Relaxed point defects in Ti5Sn3Mo (P63/mcm)

Each is one defect in a periodic cell, named by the atoms that it adds and removes. Nearby atoms may have rearranged, and its site needn't be the most stable one. Unless it was free, the lattice is the bulk crystal's, which may come from another functional.

One Mo vacancy (Mo5Sn18Ti30), relaxed in r2SCAN:
53
Lattice="8.2285 0 -5.5548 -4.1143 7.1261 -5.5548 4.1143 7.1261 5.5548" pbc="T T T"
Mo 4.114 7.126 -8.329
Ti 5.247 5.164 -6.953
Ti 1.849 7.126 -6.953
Ti 5.247 9.088 -6.953
Sn 6.666 2.707 -6.921
Sn -0.989 7.126 -6.921
Sn 6.666 11.545 -6.921
Ti 4.113 2.376 -5.555
Ti 0.001 4.75 -5.555
Mo 4.114 7.126 -5.563
Ti 7.141 1.884 -4.159
Sn 1.56 2.701 -4.152
Sn 5.695 4.388 -4.167
Ti 2.991 5.18 -4.167
Ti -1.939 7.126 -4.159
Sn 0.952 7.126 -4.167
Ti 6.362 7.126 -4.167
Sn 9.224 7.126 -4.152
Ti 2.991 9.072 -4.167
Sn 5.695 9.865 -4.167
Sn 1.56 11.551 -4.152
Ti 7.141 12.368 -4.159
Ti 4.114 2.367 -2.777
Ti -0.008 4.746 -2.777
Ti 8.236 4.746 -2.777
Mo 4.114 7.126 -2.777
Ti -0.008 9.506 -2.777
Ti 8.236 9.506 -2.777
Ti 4.114 11.886 -2.777
Ti 1.088 1.884 -1.395
Sn 6.669 2.701 -1.403
Sn 2.533 4.388 -1.388
Ti 5.238 5.18 -1.388
Sn -0.995 7.126 -1.403
Ti 1.867 7.126 -1.388
Sn 7.276 7.126 -1.388
Ti 10.167 7.126 -1.395
Ti 5.238 9.072 -1.388
Sn 2.533 9.865 -1.388
Sn 6.669 11.551 -1.403
Ti 1.088 12.368 -1.395
Ti 4.115 2.376 0
Ti 0 4.752 0
Ti 8.228 4.75 0
Mo 4.114 7.126 0.008
Ti 0 9.5 0
Sn 1.563 2.707 1.366
Ti 2.982 5.164 1.398
Ti 6.38 7.126 1.398
Sn 9.217 7.126 1.366
Ti 2.982 9.088 1.398
Sn 1.563 11.545 1.366
Mo 4.114 7.126 2.774
